Relaxed structures from a DFT study of an As vacancy near the interface of Al2O3 on cation-terminated In0.5Ga0.5As(001)

They can include metastable forms and reference structures, such as a clean host or a free molecule. Learned potentials proposed many of the starting structures, and made any amorphous part.

A periodic cell (Al58As47Ga28H2In28O98, charge +3), relaxed in r2SCAN:
261
Lattice="11.849 0 0 0 11.7451 0 0.4268 0.5867 31.418" pbc="T T T"
In 6.479 5.453 0.012
O 7.519 10.417 0.035
Ga 9.12 3.147 0.062
Ga 2.579 3.276 0.192
In 11.642 6.37 0.245
In 6.068 0.118 0.344
Ga 8.795 9.107 0.33
Ga 2.928 9.217 0.845
As 4.322 4.676 1.519
As 7.585 1.871 1.56
As 7.568 7.343 1.617
As 10.354 10.64 1.631
As 10.279 4.663 1.678
As 1.655 1.618 1.796
As 1.593 7.477 1.825
As 4.468 10.686 2.036
Ga 9.297 0.65 2.803
In 5.694 8.568 2.88
In 0.059 3.173 3.119
In 5.897 3.272 3.081
Ga 8.872 6.011 3.214
Ga 3.083 6.053 3.19
In 11.844 9.146 3.162
Ga 2.94 0.307 3.403
As 1.659 4.615 4.63
As 10.276 7.567 4.611
As 4.382 1.813 4.682
As 10.29 1.771 4.702
As 7.509 4.601 4.676
As 1.612 10.488 4.729
As 4.32 7.53 4.779
In 11.923 6.102 6.12
In 11.889 0.25 6.153
Ga 2.981 3.217 6.194
Ga 8.913 3.216 6.152
In 5.974 6.057 6.193
Ga 2.951 9.05 6.192
In 5.706 0.514 6.464
Ga 9.226 8.678 6.489
As 1.639 1.712 7.632
As 10.318 4.636 7.608
As 1.635 7.564 7.641
As 10.291 10.519 7.63
As 7.643 1.7 7.657
As 4.366 4.631 7.664
As 7.531 7.514 7.721
As 4.348 10.45 7.679
Ga 2.988 0.252 9.139
In 11.901 3.176 9.135
Ga 3.013 6.108 9.123
In 11.901 9.028 9.149
Ga 8.942 0.199 9.186
In 5.984 3.182 9.156
Ga 8.983 6.058 9.154
In 5.98 9.054 9.21
As 4.379 1.704 10.581
As 10.324 1.686 10.594
As 7.597 4.647 10.601
As 1.633 4.682 10.573
As 4.381 7.533 10.598
As 10.319 7.543 10.601
As 1.626 10.531 10.58
As 7.584 10.512 10.632
Ga 3.008 3.217 12.016
Ga 2.983 9.018 12.009
In 11.911 0.238 12.13
In 6.018 0.298 12.093
Ga 8.978 3.191 12.062
In 6.023 6.123 12.125
In 11.929 6.119 12.139
Ga 8.949 9.003 12.076
As 4.371 10.486 13.38
As 1.64 1.817 13.495
As 7.612 1.799 13.527
As 4.389 4.632 13.504
As 10.294 10.459 13.521
As 10.343 4.617 13.571
As 1.647 7.639 13.576
As 7.632 7.573 13.602
Ga 3.06 12.019 14.765
Ga 8.986 0.281 14.921
In 5.976 9.139 14.934
Ga 3.047 6.12 14.956
In 5.952 3.194 15.051
In 11.928 3.212 15.147
Ga 9.005 6.052 15.094
In 11.796 8.99 15.113
As 1.601 10.711 16.215
As 4.492 1.457 16.344
As 7.456 10.768 16.326
As 4.489 7.56 16.398
As 10.373 1.565 16.51
As 7.634 4.546 16.545
As 1.768 4.718 16.5
As 10.364 7.432 16.702
Ga 2.899 9.069 17.42
Ga 8.762 9.128 17.529
Ga 3.085 2.921 17.634
In 6.43 6.469 17.809
In 0.451 0.494 18.047
Ga 8.892 2.824 18.01
O 1.514 8.027 18.149
In 6.097 0.408 18.31
In 0.496 6.21 18.316
O 7.376 8.19 18.413
O 1.633 2.148 18.584
O 7.873 1.504 18.928
O 4.364 3.359 18.929
H 9.672 3.728 18.998
O 2.811 10.05 19.082
O 8.762 10.186 19.144
O 3.417 6.063 19.496
O 4.342 0.732 19.59
Al 1.349 9.003 19.595
O 5.739 10.284 19.675
O 0.771 4.664 19.763
Al 4.614 4.866 19.775
O 6.111 5.854 19.796
Al 7.233 9.331 19.784
O 11.495 9.361 19.835
O 11.694 11.783 19.97
Al 1.185 2.99 20.07
Al 10.211 10.679 20.141
Al 4.046 10.817 20.137
O 11.833 7.005 20.482
Al 4.403 2.276 20.568
Al 8.057 1.497 20.751
O 11.497 2.537 20.804
O 6.311 2.217 20.894
O 2.301 8.354 20.942
Al 3.153 6.857 20.98
O 9.618 0.528 21.121
O 2.641 2.974 21.079
Al 0.522 5.556 21.248
O 7.236 8.251 21.224
Al 11.031 8.382 21.35
O 4.808 4.055 21.361
Al 6.25 6.745 21.358
O 8.604 3.132 21.486
O 9.621 9.612 21.464
Al 11.457 0.887 21.635
O 3.222 10.657 21.79
Al 10.334 3.325 21.925
Al 6.75 3.722 21.888
O 7.387 11.942 21.92
O 2.187 5.707 21.989
O 4.604 6.98 21.981
O 4.337 1.235 22.163
O 11.02 4.942 22.222
O 1.283 0.962 22.376
Al 3.127 4.118 22.427
O 6.994 5.473 22.352
O 9.923 7.429 22.479
Al 8.525 8.597 22.533
O 0.379 9.095 22.521
Al 2.196 9.287 22.458
Al 6.023 1.126 22.578
Al 9.02 11.5 22.808
Al 2.905 12.145 22.807
O 10.899 11.492 23.061
O 11.046 2.351 23.234
O 6.564 2.737 23.345
Al 10.355 6.06 23.471
O 1.651 3.788 23.594
O 2.933 8.149 23.63
O 4.22 4.81 23.672
O 8.589 9.994 23.727
Al 1.075 2.103 23.773
Al 3.859 6.613 23.765
Al 11.857 10.267 23.815
O 7.643 7.715 23.883
O 8.863 1.185 23.955
Al 7.4 5.994 24.02
O 1.842 10.385 24.062
O 9.042 5.188 24.236
O 2.826 1.353 24.336
O 6.183 0.502 24.354
O 11.823 6.412 24.419
Al 7.359 1.81 24.584
Al 1.235 5.144 24.706
O 5.293 6.827 24.781
Al 10.353 1.672 24.869
Al 2.47 9.041 25.087
O 12.129 1.486 25.226
Al 5.097 4.788 25.224
O 6.871 4.836 25.249
O 2.691 5.962 25.242
Al 8.236 8.961 25.152
O 11.079 9.575 25.236
O 6.412 9.591 25.467
O 9.533 7.581 25.588
Al 8.585 4.136 25.694
Al 11.487 7.806 25.696
Al 3.698 1.583 25.848
O 10.264 3.342 25.767
Al 6.06 11.28 25.813
Al 5.464 8.183 25.913
O 4.629 3.154 25.96
O 7.839 2.524 26.082
O 1.328 8.362 26.215
O 3.807 8.838 26.208
O 1.065 4.359 26.302
O 9.788 12.231 26.278
O 4.58 11.923 26.528
Al 10.369 10.505 26.705
Al 0.765 1.083 26.833
O 8.691 9.679 26.789
O 4.598 5.47 26.94
Al 2.683 5.171 26.966
O 11.249 6.577 27.025
O 2.405 1.591 27.105
Al 11.456 3.66 27.055
Al 9.493 6.615 27.051
O 12.152 11.2 27.053
O 6.669 7.55 27.152
O 6.925 12.046 27.196
Al 8.465 1.228 27.34
O 8.806 5.02 27.252
Al 2.695 8.181 27.593
Al 4.879 3.781 27.715
O 11.562 2.076 27.883
O 2.061 6.516 27.972
Al 7.881 8.727 28.123
O 3.116 3.91 28.203
Al 5.673 6.393 28.153
O 10.976 9.387 28.196
Al 5.383 0.567 28.281
Al 0.405 6.182 28.375
O 4.309 7.751 28.41
O 4.903 2.237 28.474
O 8.884 2.62 28.537
O 6.338 4.653 28.468
O 9.043 7.395 28.524
Al 0.44 10.443 28.603
Al 3.073 2.073 28.727
Al 8.069 4.186 28.683
O 11.771 4.506 28.652
O 2.049 9.59 28.692
O 6.537 9.717 28.846
O 9.123 11.972 28.82
O 3.72 11.999 29.109
Al 10.437 1.411 29.17
Al 10.277 8.36 29.484
Al 5.349 8.611 29.537
Al 7.82 10.984 29.624
O 11.661 7.126 29.666
O 8.81 9.449 29.734
Al 3.099 10.552 29.75
O 11.72 11.785 29.687
O 6.446 12.178 29.744
O 6.213 7.078 29.813
O 1.741 2.199 29.936
Al 0.585 3.541 29.985
O 8.344 4.715 30.41
O 10.87 2.669 30.559
O 4.279 9.49 30.603
H 4.112 3.317 30.663
O 1.406 4.684 31.075
O 2.189 10.838 31.239
O 10.646 8.603 31.27
In 0.85 0.708 31.415

A periodic cell (Al58As47Ga28H2In28O98, charge +2, net moment 1 μB), relaxed in r2SCAN:
261
Lattice="11.849 0 0 0 11.7451 0 0.4268 0.5867 31.418" pbc="T T T"
In 0.421 0.126 0.018
O 7.543 10.429 0.037
Ga 9.11 3.156 0.082
In 6.482 5.499 0.051
Ga 2.587 3.298 0.222
In 11.623 6.397 0.264
In 6.082 0.122 0.363
Ga 8.803 9.124 0.403
Ga 2.923 9.216 0.857
As 4.327 4.688 1.531
As 7.581 1.882 1.581
As 10.265 4.682 1.687
As 7.543 7.4 1.688
As 10.362 10.656 1.67
As 1.649 1.636 1.808
As 1.585 7.487 1.84
As 4.442 10.706 2.021
Ga 9.272 0.65 2.848
In 5.778 8.737 3.047
In 0.058 3.198 3.13
In 5.86 3.251 3.117
Ga 8.863 6.032 3.236
Ga 3.092 6.069 3.198
In 11.852 9.156 3.203
Ga 2.966 0.354 3.417
As 1.693 4.602 4.641
As 10.272 7.576 4.63
As 4.46 1.741 4.747
As 10.302 1.79 4.711
As 7.512 4.588 4.681
As 1.647 10.495 4.736
As 4.32 7.542 4.789
In 6.08 11.816 6.032
In 11.896 0.243 6.142
In 11.928 6.093 6.116
Ga 3.034 3.172 6.192
Ga 8.891 3.181 6.185
In 5.979 6.059 6.187
Ga 2.981 9.061 6.235
Ga 9.152 8.744 6.444
As 7.576 1.625 7.585
As 1.644 1.709 7.624
As 10.313 4.634 7.601
As 1.632 7.558 7.64
As 4.407 10.513 7.615
As 10.294 10.522 7.625
As 4.371 4.629 7.659
As 7.526 7.518 7.72
Ga 3.028 0.25 9.087
Ga 8.926 0.229 9.132
In 5.982 3.123 9.087
In 11.899 3.173 9.117
Ga 3.014 6.104 9.113
Ga 8.976 6.055 9.138
In 11.897 9.027 9.133
In 5.946 9.069 9.167
As 1.648 10.529 10.545
As 4.383 1.697 10.569
As 10.322 1.679 10.577
As 7.586 4.612 10.559
As 1.635 4.673 10.566
As 4.386 7.531 10.588
As 10.316 7.54 10.59
As 7.588 10.507 10.593
Ga 3.013 3.207 12.001
Ga 8.976 3.186 12.036
Ga 2.984 9.016 11.989
Ga 8.942 9.007 12.048
In 11.922 0.227 12.091
In 6.028 0.282 12.06
In 6.031 6.102 12.086
In 11.928 6.115 12.119
As 4.375 10.482 13.367
As 1.64 1.805 13.481
As 7.614 1.789 13.511
As 4.394 4.628 13.491
As 10.298 10.456 13.5
As 10.341 4.612 13.556
As 1.649 7.634 13.564
As 7.631 7.56 13.579
Ga 3.062 12.01 14.754
Ga 3.049 6.114 14.942
In 5.978 9.127 14.912
Ga 8.989 12.019 14.902
In 5.956 3.185 15.03
In 11.928 3.204 15.125
Ga 9.005 6.048 15.076
In 11.796 8.987 15.091
As 1.599 10.705 16.21
As 4.49 1.456 16.337
As 7.458 10.756 16.314
As 4.489 7.557 16.391
As 10.369 1.563 16.501
As 7.632 4.541 16.535
As 1.766 4.711 16.489
As 10.365 7.429 16.69
Ga 2.897 9.065 17.415
Ga 8.762 9.121 17.522
Ga 3.084 2.919 17.629
In 6.427 6.463 17.801
In 0.445 0.494 18.037
Ga 8.886 2.82 18
O 1.518 8.02 18.153
In 6.096 0.402 18.294
In 0.493 6.204 18.301
O 7.38 8.18 18.413
O 1.633 2.144 18.586
O 7.867 1.501 18.926
O 4.36 3.355 18.932
H 9.665 3.716 18.997
O 2.814 10.044 19.083
O 8.764 10.18 19.141
O 3.417 6.06 19.5
O 4.347 0.727 19.594
Al 1.353 8.998 19.595
O 5.74 10.275 19.675
O 0.769 4.663 19.762
Al 4.614 4.863 19.776
O 6.111 5.851 19.796
Al 7.235 9.325 19.779
O 11.501 9.363 19.841
O 11.69 11.786 19.965
Al 1.185 2.989 20.069
Al 10.211 10.676 20.139
Al 4.049 10.812 20.137
O 11.829 7.004 20.485
Al 4.403 2.273 20.569
Al 8.054 1.496 20.748
O 11.499 2.537 20.81
O 6.31 2.218 20.898
O 2.301 8.351 20.947
Al 3.151 6.854 20.983
O 9.615 0.526 21.121
O 2.639 2.972 21.082
Al 0.518 5.555 21.246
O 7.236 8.248 21.225
O 4.806 4.054 21.364
Al 6.249 6.743 21.358
Al 11.032 8.381 21.353
O 8.604 3.13 21.489
O 9.621 9.607 21.461
Al 11.458 0.883 21.633
O 3.223 10.656 21.792
Al 10.334 3.323 21.93
Al 6.749 3.721 21.892
O 7.385 11.943 21.922
O 2.183 5.704 21.989
O 4.603 6.979 21.984
O 4.337 1.235 22.167
O 11.017 4.942 22.225
O 1.282 0.961 22.38
Al 3.125 4.117 22.431
O 6.991 5.472 22.356
O 9.924 7.428 22.484
Al 8.525 8.596 22.534
O 0.378 9.093 22.527
Al 2.196 9.287 22.461
Al 6.022 1.127 22.584
Al 9.02 11.502 22.809
Al 2.905 12.144 22.812
O 10.9 11.488 23.055
O 11.045 2.352 23.241
O 6.565 2.736 23.349
Al 10.354 6.06 23.476
O 1.65 3.786 23.599
O 2.933 8.149 23.634
O 4.219 4.811 23.676
O 8.588 9.994 23.725
Al 1.073 2.101 23.779
Al 3.858 6.613 23.771
Al 11.856 10.267 23.82
O 7.643 7.716 23.885
O 8.865 1.185 23.955
Al 7.394 5.996 24.025
O 1.842 10.385 24.064
O 9.037 5.189 24.24
O 2.825 1.352 24.342
O 6.185 0.501 24.358
O 11.821 6.41 24.424
Al 7.361 1.809 24.588
Al 1.234 5.141 24.713
O 5.294 6.831 24.783
Al 10.351 1.676 24.88
Al 2.469 9.041 25.092
O 12.127 1.481 25.23
Al 5.092 4.787 25.233
O 2.688 5.963 25.246
Al 8.234 8.963 25.156
O 11.078 9.578 25.242
O 6.867 4.837 25.252
O 6.408 9.593 25.467
O 9.534 7.581 25.589
Al 8.583 4.14 25.703
Al 11.484 7.807 25.703
O 10.266 3.349 25.772
Al 6.06 11.282 25.822
Al 3.696 1.582 25.858
Al 5.463 8.184 25.922
O 4.626 3.154 25.965
O 7.842 2.526 26.082
O 1.326 8.363 26.217
O 3.804 8.837 26.214
O 9.783 0.49 26.281
O 1.064 4.357 26.307
O 4.577 11.921 26.532
Al 10.364 10.509 26.715
Al 0.759 1.087 26.843
O 8.687 9.68 26.787
O 4.595 5.473 26.944
Al 2.678 5.174 26.976
O 11.248 6.577 27.032
O 2.401 1.593 27.112
Al 11.453 3.668 27.067
Al 9.491 6.619 27.056
O 12.148 11.204 27.063
O 6.665 7.551 27.156
O 6.924 12.055 27.199
O 8.802 5.024 27.258
Al 8.464 1.236 27.351
Al 2.691 8.184 27.603
Al 4.877 3.782 27.724
O 11.55 2.079 27.884
O 2.052 6.52 27.978
Al 7.875 8.737 28.137
O 3.115 3.912 28.207
Al 5.672 6.396 28.164
O 10.969 9.394 28.202
Al 5.385 0.564 28.297
Al 0.397 6.191 28.393
O 4.304 7.748 28.417
O 4.9 2.235 28.476
O 8.873 2.63 28.544
O 6.334 4.657 28.471
O 9.037 7.395 28.525
Al 0.432 10.449 28.617
Al 3.069 2.074 28.738
Al 8.066 4.2 28.702
O 11.774 4.511 28.662
O 2.043 9.594 28.695
O 6.513 9.73 28.834
O 9.126 11.98 28.822
O 3.718 11.999 29.115
Al 10.438 1.418 29.186
Al 10.255 8.375 29.492
Al 5.343 8.618 29.543
Al 7.825 10.988 29.635
O 11.647 7.139 29.677
O 8.781 9.448 29.711
O 11.715 11.79 29.699
O 6.216 7.088 29.82
Al 3.093 10.554 29.761
O 6.451 12.181 29.756
O 1.726 2.196 29.93
Al 0.586 3.548 30.004
O 8.339 4.734 30.425
O 10.863 2.68 30.565
O 4.268 9.488 30.607
H 4.089 3.311 30.67
O 1.412 4.693 31.08
O 2.178 10.837 31.243
O 10.628 8.63 31.267

A periodic cell (Al58As47Ga28H2In28O98, charge +3), relaxed in r2SCAN:
261
Lattice="11.849 0 0 0 11.7451 0 0.4268 0.5867 31.418" pbc="T T T"
In 0.458 0.145 0.008
O 7.634 10.451 0.042
Ga 9.105 3.184 0.068
In 6.526 5.643 0.094
Ga 2.604 3.325 0.21
In 11.545 6.507 0.279
In 6.09 0.072 0.398
Ga 8.82 9.175 0.647
Ga 2.961 9.214 0.873
As 4.364 4.729 1.527
As 7.592 1.879 1.57
As 10.236 4.734 1.678
As 10.435 10.698 1.744
As 1.657 1.671 1.808
As 1.586 7.5 1.836
As 7.442 7.582 1.919
As 4.463 10.668 2.057
Ga 9.287 0.693 2.855
In 0.077 3.274 3.091
In 5.877 3.257 3.098
Ga 3.155 6.132 3.181
Ga 8.842 6.09 3.235
In 0.067 9.168 3.249
Ga 3.008 0.38 3.367
In 6.124 9.306 3.627
As 1.76 4.611 4.613
As 10.329 7.554 4.636
As 4.52 1.706 4.738
As 10.345 1.843 4.695
As 7.526 4.595 4.679
As 4.383 7.645 4.719
As 1.715 10.511 4.752
In 6.159 11.556 5.754
In 11.909 0.251 6.101
Ga 3.073 3.143 6.149
In 0.115 6.05 6.094
In 5.936 6.084 6.127
Ga 8.869 3.153 6.182
Ga 3.017 9.024 6.253
Ga 9.185 8.699 6.43
As 7.53 1.49 7.45
As 1.669 1.691 7.597
As 4.388 4.617 7.63
As 10.317 4.611 7.583
As 1.645 7.525 7.639
As 4.452 10.53 7.567
As 10.312 10.515 7.59
As 7.53 7.482 7.695
In 6.007 3.049 8.981
Ga 3.058 0.227 9.055
Ga 8.913 0.214 9.074
In 11.913 3.156 9.084
Ga 8.976 6.036 9.121
Ga 3.029 6.08 9.105
In 11.896 9.014 9.098
In 5.954 9.063 9.119
As 4.404 1.688 10.536
As 10.322 1.661 10.53
As 7.583 4.551 10.502
As 1.662 10.504 10.51
As 1.647 4.642 10.553
As 4.405 7.524 10.562
As 10.325 7.526 10.57
As 7.603 10.479 10.563
In 6.041 0.264 12.031
Ga 3.033 3.185 11.993
Ga 8.985 3.168 12.013
In 6.046 6.069 12.044
Ga 2.991 8.999 11.978
Ga 8.951 8.995 12.042
In 11.933 6.099 12.101
In 11.923 11.955 12.055
As 4.384 10.473 13.342
As 1.646 1.779 13.456
As 7.625 1.769 13.484
As 4.408 4.618 13.475
As 10.344 4.599 13.536
As 7.643 7.524 13.547
As 1.662 7.609 13.547
As 10.313 10.445 13.483
Ga 3.073 11.992 14.766
In 5.982 9.102 14.891
Ga 8.995 12.009 14.912
In 5.984 3.183 15.023
Ga 3.06 6.096 14.958
In 11.929 3.182 15.116
Ga 9.019 6.041 15.092
In 11.81 8.975 15.087
As 1.6 10.696 16.207
As 4.507 1.463 16.32
As 7.438 10.748 16.286
As 4.5 7.549 16.385
As 10.377 1.553 16.498
As 7.644 4.534 16.539
As 1.762 4.686 16.482
As 10.381 7.434 16.682
Ga 2.911 9.059 17.424
Ga 8.764 9.126 17.531
Ga 3.089 2.901 17.662
In 6.435 6.457 17.823
Ga 8.897 2.805 18.022
In 0.453 0.478 18.061
O 1.525 8.02 18.145
In 6.097 0.403 18.342
In 0.539 6.193 18.355
O 7.386 8.183 18.411
O 1.634 2.133 18.595
O 7.873 1.489 18.93
O 4.365 3.352 18.935
H 9.683 3.71 19
O 2.826 10.042 19.077
O 8.763 10.197 19.12
O 3.394 6.046 19.5
O 4.336 0.729 19.587
Al 1.36 9 19.596
O 5.752 10.291 19.667
O 0.77 4.641 19.78
Al 4.601 4.857 19.791
O 6.094 5.851 19.797
Al 7.245 9.326 19.789
O 11.508 9.357 19.825
O 11.69 11.783 19.974
Al 1.182 2.967 20.094
Al 10.212 10.673 20.145
Al 4.049 10.814 20.149
O 11.832 6.983 20.468
Al 4.405 2.265 20.595
Al 8.048 1.489 20.766
O 11.486 2.529 20.814
O 6.306 2.212 20.891
O 2.299 8.343 20.94
Al 3.141 6.841 20.992
O 9.607 0.511 21.121
O 2.642 2.958 21.092
O 7.226 8.239 21.215
Al 0.507 5.539 21.267
Al 11.032 8.366 21.343
O 4.799 4.043 21.372
Al 6.24 6.737 21.371
O 9.611 9.566 21.419
O 8.6 3.121 21.49
Al 11.449 0.885 21.663
O 3.218 10.643 21.785
Al 10.326 3.319 21.947
Al 6.745 3.709 21.904
O 7.377 11.936 21.927
O 2.173 5.692 21.992
O 4.593 6.965 21.982
O 4.337 1.202 22.17
O 11.006 4.936 22.239
O 1.283 0.954 22.389
O 6.981 5.46 22.355
Al 3.114 4.108 22.45
O 9.93 7.414 22.475
Al 8.528 8.578 22.522
O 0.376 9.084 22.516
Al 2.192 9.273 22.462
Al 6.017 1.103 22.616
Al 9.011 11.508 22.826
Al 2.897 12.118 22.835
O 10.892 11.464 23.04
O 11.042 2.327 23.237
O 6.558 2.717 23.352
Al 10.34 6.062 23.501
O 1.641 3.78 23.607
O 2.927 8.14 23.635
O 4.211 4.799 23.686
O 8.591 9.982 23.698
Al 1.081 2.09 23.797
Al 3.846 6.601 23.794
Al 11.853 10.256 23.818
O 7.64 7.707 23.864
O 8.863 1.188 23.962
Al 7.369 5.991 24.033
O 1.848 10.382 24.05
O 9.018 5.181 24.236
O 6.191 0.49 24.377
O 2.83 1.343 24.352
O 11.82 6.404 24.429
Al 7.357 1.806 24.608
Al 1.228 5.136 24.732
O 5.3 6.826 24.772
Al 10.346 1.686 24.903
Al 2.468 9.038 25.096
Al 8.229 8.958 25.135
O 12.124 1.479 25.238
Al 5.082 4.767 25.249
O 11.078 9.58 25.241
O 6.854 4.824 25.255
O 2.683 5.962 25.253
O 6.403 9.586 25.446
O 9.537 7.57 25.56
Al 8.578 4.146 25.711
Al 11.482 7.809 25.708
O 10.27 3.363 25.775
Al 6.07 11.27 25.849
Al 3.702 1.565 25.878
Al 5.457 8.181 25.914
O 4.631 3.136 25.976
O 7.85 2.533 26.09
O 1.321 8.367 26.219
O 3.8 8.825 26.218
O 9.779 0.505 26.288
O 1.064 4.353 26.321
O 4.581 11.901 26.548
O 8.675 9.685 26.745
Al 10.351 10.516 26.716
Al 0.755 1.097 26.857
O 4.584 5.463 26.947
Al 2.667 5.173 27.003
Al 9.479 6.631 27.048
O 11.239 6.588 27.04
O 2.402 1.585 27.122
Al 11.443 3.691 27.088
O 6.643 7.545 27.144
O 12.141 11.213 27.068
O 6.933 12.071 27.212
O 8.797 5.034 27.256
Al 8.467 1.26 27.372
Al 2.682 8.181 27.615
Al 4.879 3.774 27.739
O 11.551 2.099 27.896
O 2.026 6.524 27.992
Al 7.827 8.765 28.106
O 3.118 3.905 28.223
Al 5.661 6.4 28.174
O 10.94 9.42 28.204
Al 5.395 0.537 28.327
Al 12.216 6.229 28.426
O 4.283 7.725 28.432
O 4.907 2.22 28.483
O 6.326 4.669 28.482
O 9.003 7.401 28.5
O 8.866 2.664 28.564
Al 0.42 10.454 28.62
Al 3.077 2.062 28.747
Al 8.062 4.237 28.721
O 11.768 4.538 28.682
O 2.03 9.595 28.707
O 6.42 9.771 28.749
O 9.143 12.013 28.831
O 3.716 11.996 29.137
Al 10.452 1.437 29.206
Al 10.165 8.425 29.485
Al 5.325 8.638 29.523
O 8.685 9.455 29.597
Al 7.858 11.009 29.643
O 11.599 7.201 29.69
O 11.726 11.802 29.712
O 6.228 7.128 29.822
Al 3.081 10.552 29.777
O 6.467 12.172 29.789
O 1.733 2.206 29.937
Al 0.597 3.568 30.014
O 8.343 4.792 30.442
O 10.871 2.701 30.578
O 4.26 9.484 30.613
H 4.12 3.33 30.683
O 1.424 4.698 31.095
O 10.508 8.678 31.269
O 2.189 10.84 31.274
